Relaxed point defects in ScSCl (Pmmn)

Each is one defect in a periodic cell, named by the atoms that it adds and removes. Nearby atoms may have rearranged, and its site needn't be the most stable one. Unless it was free, the lattice is the bulk crystal's, which may come from another functional.

Zn in place of one Sc atom (Cl16S16Sc15Zn, charge +1), relaxed in r2SCAN+rVV10:
48
Lattice="-7.3514 0 7.3658 -7.3514 0 -7.3658 -7.3514 -10.1867 0" pbc="T T T"
S -10.161 -3.862 -6.634
Cl -8.264 -1.221 -4.588
Cl -11.778 -6.232 -4.441
Cl -17.32 -8.969 -2.841
Cl -10.101 -9.027 -2.797
Cl -13.738 -8.909 -2.759
Cl -6.46 -3.822 -2.768
Cl -10.18 -3.608 -2.761
Cl -13.834 -3.832 -2.744
Sc -19.127 -9.088 -1.252
Sc -8.267 -8.718 -1.187
Sc -11.912 -8.929 -1.059
Sc -11.957 -3.87 -1.074
Sc -8.33 -3.869 -1.082
Sc -4.664 -3.778 -1.052
Sc -15.55 -8.959 -1.033
S -8.592 -6.302 -1.043
Sc -15.678 -3.825 -1.042
S -12.037 -6.398 -0.78
S -4.591 -1.302 -0.76
S -15.667 -6.396 -0.747
S -12.036 -1.301 -0.657
S -8.258 -1.3 -0.73
S -6.043 -7.776 0.354
S -17.446 -8.962 0.704
S -9.994 -8.915 0.7
S -6.462 -3.905 0.731
S -13.735 -8.986 0.768
S -13.819 -3.937 0.777
S -10.155 -3.831 0.757
Sc -10.105 -6.365 0.949
Sc -2.729 -1.28 1.026
Sc -13.791 -6.481 1.074
Sc -17.452 -6.432 1.072
Sc -10.096 -1.304 1.063
Sc -6.436 -1.347 1.086
Sc -13.789 -1.569 1.168
Zn -6.421 -5.893 1.888
Cl -11.936 -6.439 2.713
Cl -4.568 -1.28 2.736
Cl -15.644 -6.437 2.75
Cl -8.393 -6.398 2.814
Cl -8.275 -1.352 2.77
Cl -11.953 -1.211 2.78
Cl -13.746 -9.058 4.561
Cl -10.178 -3.948 4.641
S -12.09 -6.602 6.562
S -8.162 -1.222 6.702

Zn in place of one Sc atom (Cl16S16Sc15Zn, charge +3), loosely relaxed in r2SCAN+rVV10:
48
Lattice="-7.3514 0 7.3658 -7.3514 0 -7.3658 -7.3514 -10.1867 0" pbc="T T T"
S -10.227 -3.792 -6.702
S -13.786 -8.904 -6.622
Zn -13.787 -7.539 -4.794
Cl -8.295 -1.227 -4.587
Cl -11.886 -6.32 -4.506
Cl -10.226 -3.761 -2.88
Cl -13.785 -8.872 -2.818
Cl -6.434 -3.677 -2.796
Cl -17.499 -8.834 -2.743
Cl -10.068 -8.827 -2.746
Cl -13.783 -3.827 -2.739
Sc -8.43 -3.674 -1.335
Sc -4.435 -3.671 -1.339
Sc -19.323 -8.994 -1.066
Sc -8.249 -8.995 -1.066
Sc -15.711 -8.857 -1.031
Sc -11.856 -8.856 -1.032
Sc -15.588 -3.797 -1.041
Sc -11.98 -3.796 -1.039
S -8.092 -6.217 -0.878
S -15.683 -6.331 -0.736
S -11.884 -6.33 -0.733
S -11.936 -1.27 -0.732
S -8.179 -1.248 -0.678
S -4.688 -1.247 -0.679
S -6.434 -5.584 0.208
S -13.783 -8.782 0.718
S -9.989 -3.791 0.668
S -17.508 -8.858 0.75
S -10.061 -8.859 0.752
S -13.785 -3.779 0.778
Sc -17.465 -6.318 1.115
Sc -13.785 -6.271 1.066
Sc -10.102 -6.319 1.118
Sc -13.783 -1.251 1.111
Sc -10.098 -1.251 1.081
Sc -2.77 -1.252 1.081
Sc -6.433 -0.956 1.181
Cl -15.634 -6.289 2.758
Cl -11.936 -6.288 2.757
Cl -8.259 -1.282 2.788
Cl -4.609 -1.288 2.787
Cl -11.922 -1.225 2.781
Cl -8.335 -6.318 2.865
Cl -9.99 -3.758 4.482
Cl -13.785 -8.899 4.605
S -12.125 -6.216 6.488
S -8.281 -1.27 6.634

Zn in place of one Sc atom (Cl16S16Sc15Zn, charge +2, atomic moments summing to 0.7 μB), loosely relaxed in r2SCAN+rVV10:
48
Lattice="-7.3514 0 7.3658 -7.3514 0 -7.3658 -7.3514 -10.1867 0" pbc="T T T"
S -10.143 -3.862 -6.646
Cl -8.27 -1.244 -4.582
Cl -11.759 -6.297 -4.429
Cl -17.354 -8.994 -2.852
Cl -10.209 -9.014 -2.859
Cl -13.804 -3.86 -2.767
Cl -6.451 -3.841 -2.773
Cl -10.124 -3.74 -2.752
Cl -13.783 -8.919 -2.743
Sc -19.155 -9.067 -1.281
Sc -8.41 -8.923 -1.299
Sc -15.662 -3.851 -1.068
Sc -11.936 -3.868 -1.072
Sc -8.289 -3.835 -1.074
Sc -4.63 -3.74 -1.082
Sc -15.591 -8.959 -1.029
Sc -11.979 -8.935 -1.035
S -8.407 -6.417 -0.951
S -11.956 -6.402 -0.761
S -15.653 -6.405 -0.743
S -12.047 -1.291 -0.665
S -8.273 -1.302 -0.722
S -4.601 -1.285 -0.743
S -6.131 -7.411 0.218
S -17.54 -8.946 0.693
S -10.014 -8.942 0.678
S -10.119 -3.856 0.745
S -6.433 -3.869 0.721
S -13.781 -8.973 0.782
S -13.803 -3.941 0.76
Sc -10.092 -6.396 1.025
Sc -13.776 -6.468 1.071
Sc -17.419 -6.408 1.091
Sc -10.116 -1.309 1.069
Sc -6.442 -1.33 1.111
Sc -2.744 -1.295 1.055
Sc -13.793 -1.579 1.181
Zn -6.387 -5.728 2.027
Cl -11.928 -6.453 2.733
Cl -15.622 -6.441 2.763
Cl -8.352 -6.428 2.84
Cl -8.295 -1.334 2.777
Cl -4.574 -1.307 2.762
Cl -11.964 -1.24 2.787
Cl -13.782 -9.054 4.57
Cl -10.149 -3.918 4.615
S -12.004 -6.519 6.473
S -8.176 -1.251 6.695

Zn in place of one Sc atom (Cl32S32Sc31Zn, charge -1), relaxed in r2SCAN+rVV10:
96
Lattice="7.3514 -10.1867 -7.3658 7.3514 10.1867 -7.3658 7.3514 -10.1867 7.3658" pbc="T T T"
Cl 13.78 -1.296 -11.986
Cl 11.95 -3.814 -10.089
Cl 15.621 -3.826 -10.084
Cl 11.944 1.277 -10.097
Sc 10.092 -3.845 -8.374
Sc 13.774 -3.834 -8.386
Sc 10.104 1.265 -8.394
S 10.094 -6.367 -8.125
S 13.771 -6.368 -8.096
S 17.473 -6.367 -8.097
S 10.118 -1.27 -8.131
S 13.788 -1.275 -8.124
S 10.112 3.819 -8.129
S 8.27 -8.931 -6.593
S 11.948 -8.92 -6.577
S 15.622 -8.916 -6.582
S 19.296 -8.92 -6.578
S 8.27 -3.803 -6.593
S 11.948 -3.814 -6.578
S 15.622 -3.819 -6.582
S 8.271 1.275 -6.592
S 11.95 1.276 -6.594
S 8.27 6.364 -6.592
Zn 8.269 -6.368 -6.411
Sc 11.942 -11.456 -6.322
Sc 15.622 -11.458 -6.318
Sc 19.302 -11.456 -6.322
Sc 8.27 -11.429 -6.331
Sc 11.869 -6.367 -6.279
Sc 15.623 -6.367 -6.303
Sc 8.27 -1.306 -6.331
Sc 11.942 -1.278 -6.322
Sc 15.622 -1.277 -6.318
Sc 8.271 3.819 -6.33
Cl 6.507 -6.367 -4.662
Cl 10.037 -6.368 -4.658
Cl 10.111 -11.48 -4.62
Cl 13.785 -11.467 -4.618
Cl 17.459 -11.465 -4.617
Cl 13.774 -6.367 -4.613
Cl 17.472 -6.367 -4.613
Cl 6.428 -1.253 -4.621
Cl 10.112 -1.252 -4.621
Cl 13.785 -1.267 -4.618
Cl 6.433 3.82 -4.624
Cl 10.109 3.82 -4.624
Cl 11.941 -13.999 -2.723
Cl 15.622 -13.992 -2.73
Cl 8.271 -8.92 -2.731
Cl 11.949 -8.911 -2.732
Cl 15.623 -8.911 -2.736
Cl 4.592 -3.827 -2.732
Cl 8.27 -3.815 -2.731
Cl 11.948 -3.826 -2.732
Cl 15.622 -3.825 -2.736
Cl 4.599 1.264 -2.723
Cl 8.27 1.277 -2.718
Cl 11.942 1.263 -2.723
Sc 10.118 -14.02 -1.02
Sc 13.8 -14.031 -1.009
Sc 6.433 -8.916 -1.038
Sc 10.108 -8.916 -1.039
Sc 13.789 -8.922 -1.028
Sc 2.753 -3.813 -1.028
Sc 6.433 -3.818 -1.038
Sc 10.107 -3.818 -1.039
Sc 13.788 -3.813 -1.028
Sc 2.74 1.296 -1.008
Sc 6.422 1.286 -1.02
Sc 10.118 1.286 -1.02
S 13.797 -16.554 -0.763
S 10.104 -11.462 -0.758
S 13.774 -11.456 -0.765
S 6.437 -6.367 -0.762
S 10.105 -6.367 -0.761
S 13.782 -6.367 -0.764
S 2.767 -1.279 -0.765
S 6.437 -1.273 -0.757
S 10.104 -1.273 -0.758
S 13.774 -1.279 -0.765
S 11.944 -14.001 0.788
S 8.27 -8.913 0.771
S 11.943 -8.91 0.771
S 4.598 -3.823 0.771
S 8.27 -3.822 0.771
S 11.942 -3.824 0.771
Sc 11.95 -11.465 1.044
Sc 4.596 -6.367 1.042
Sc 8.271 -6.367 1.046
Sc 11.947 -6.367 1.042
Sc 12.024 -16.554 1.084
Cl 10.107 -11.453 2.748
Cl 6.432 -6.367 2.744
Cl 10.11 -6.367 2.744
Cl 8.271 -8.93 4.636
Sc 6.45 -8.89 6.357

Zn in place of one Sc atom (Cl32S32Sc31Zn, atomic moments summing to 0.7 μB), relaxed in r2SCAN+rVV10:
96
Lattice="7.3514 -10.1867 -7.3658 7.3514 10.1867 -7.3658 7.3514 -10.1867 7.3658" pbc="T T T"
Cl 13.782 -1.286 -11.987
Cl 11.948 -3.849 -10.106
Cl 15.624 -3.848 -10.094
Cl 11.947 1.277 -10.108
Sc 10.096 -3.821 -8.409
Sc 13.775 -3.83 -8.406
Sc 10.105 1.271 -8.41
S 10.065 -6.366 -8.123
S 13.76 -6.367 -8.112
S 17.484 -6.367 -8.111
S 10.116 -1.273 -8.137
S 13.788 -1.28 -8.13
S 10.113 3.82 -8.131
S 8.272 -8.913 -6.611
S 11.942 -8.913 -6.592
S 15.623 -8.908 -6.593
S 19.304 -8.913 -6.591
S 8.272 -3.819 -6.611
S 11.941 -3.819 -6.591
S 15.622 -3.825 -6.593
S 8.271 1.269 -6.6
S 11.952 1.273 -6.603
S 8.271 6.372 -6.6
Sc 11.944 -11.457 -6.318
Sc 15.623 -11.459 -6.314
Sc 19.301 -11.457 -6.316
Sc 8.271 -11.42 -6.32
Zn 8.273 -6.366 -6.346
Sc 11.869 -6.367 -6.267
Sc 15.622 -6.367 -6.3
Sc 8.271 -1.312 -6.319
Sc 11.943 -1.276 -6.318
Sc 8.272 3.82 -6.324
Cl 6.51 -6.365 -4.651
Cl 10.032 -6.367 -4.652
Cl 10.112 -11.47 -4.622
Cl 13.784 -11.454 -4.622
Cl 17.461 -11.454 -4.621
Cl 13.771 -6.364 -4.622
Cl 17.474 -6.366 -4.624
Cl 6.431 -1.258 -4.621
Cl 10.112 -1.257 -4.621
Cl 13.783 -1.277 -4.622
Cl 6.435 3.819 -4.624
Cl 10.109 3.82 -4.624
Cl 15.622 -13.982 -2.752
Cl 11.947 -14.038 -2.738
Cl 8.272 -8.925 -2.744
Cl 11.948 -8.91 -2.743
Cl 15.623 -8.909 -2.746
Cl 4.595 -3.825 -2.743
Cl 8.271 -3.807 -2.745
Cl 11.947 -3.826 -2.743
Cl 15.622 -3.824 -2.746
Cl 4.598 1.299 -2.74
Cl 8.273 1.301 -2.73
Cl 11.947 1.301 -2.739
Sc 6.436 -8.914 -1.055
Sc 10.108 -8.914 -1.054
Sc 6.435 -3.819 -1.055
Sc 10.107 -3.819 -1.055
Sc 10.119 -14.017 -1.039
Sc 13.799 -14.007 -1.041
Sc 13.789 -8.916 -1.044
Sc 2.754 -3.816 -1.044
Sc 13.788 -3.816 -1.044
Sc 2.744 1.275 -1.044
Sc 6.425 1.283 -1.041
Sc 10.119 1.284 -1.039
S 13.833 -16.553 -0.756
S 10.106 -11.466 -0.764
S 13.777 -11.459 -0.77
S 6.438 -6.366 -0.764
S 10.106 -6.366 -0.764
S 13.782 -6.366 -0.766
S 2.766 -1.274 -0.771
S 6.437 -1.266 -0.765
S 10.106 -1.266 -0.764
S 13.777 -1.273 -0.77
S 11.952 -14.006 0.776
S 8.271 -8.915 0.762
S 11.943 -8.913 0.763
S 4.6 -3.819 0.762
S 8.271 -3.818 0.762
S 11.942 -3.819 0.763
Sc 11.95 -11.462 1.05
Sc 4.597 -6.367 1.047
Sc 8.272 -6.366 1.049
Sc 11.947 -6.367 1.046
Sc 12.026 -16.553 1.099
Sc 8.271 -11.461 1.052
Cl 10.109 -11.461 2.745
Cl 6.434 -6.367 2.743
Cl 10.11 -6.366 2.743
Cl 8.272 -8.94 4.612
Sc 6.448 -8.912 6.323
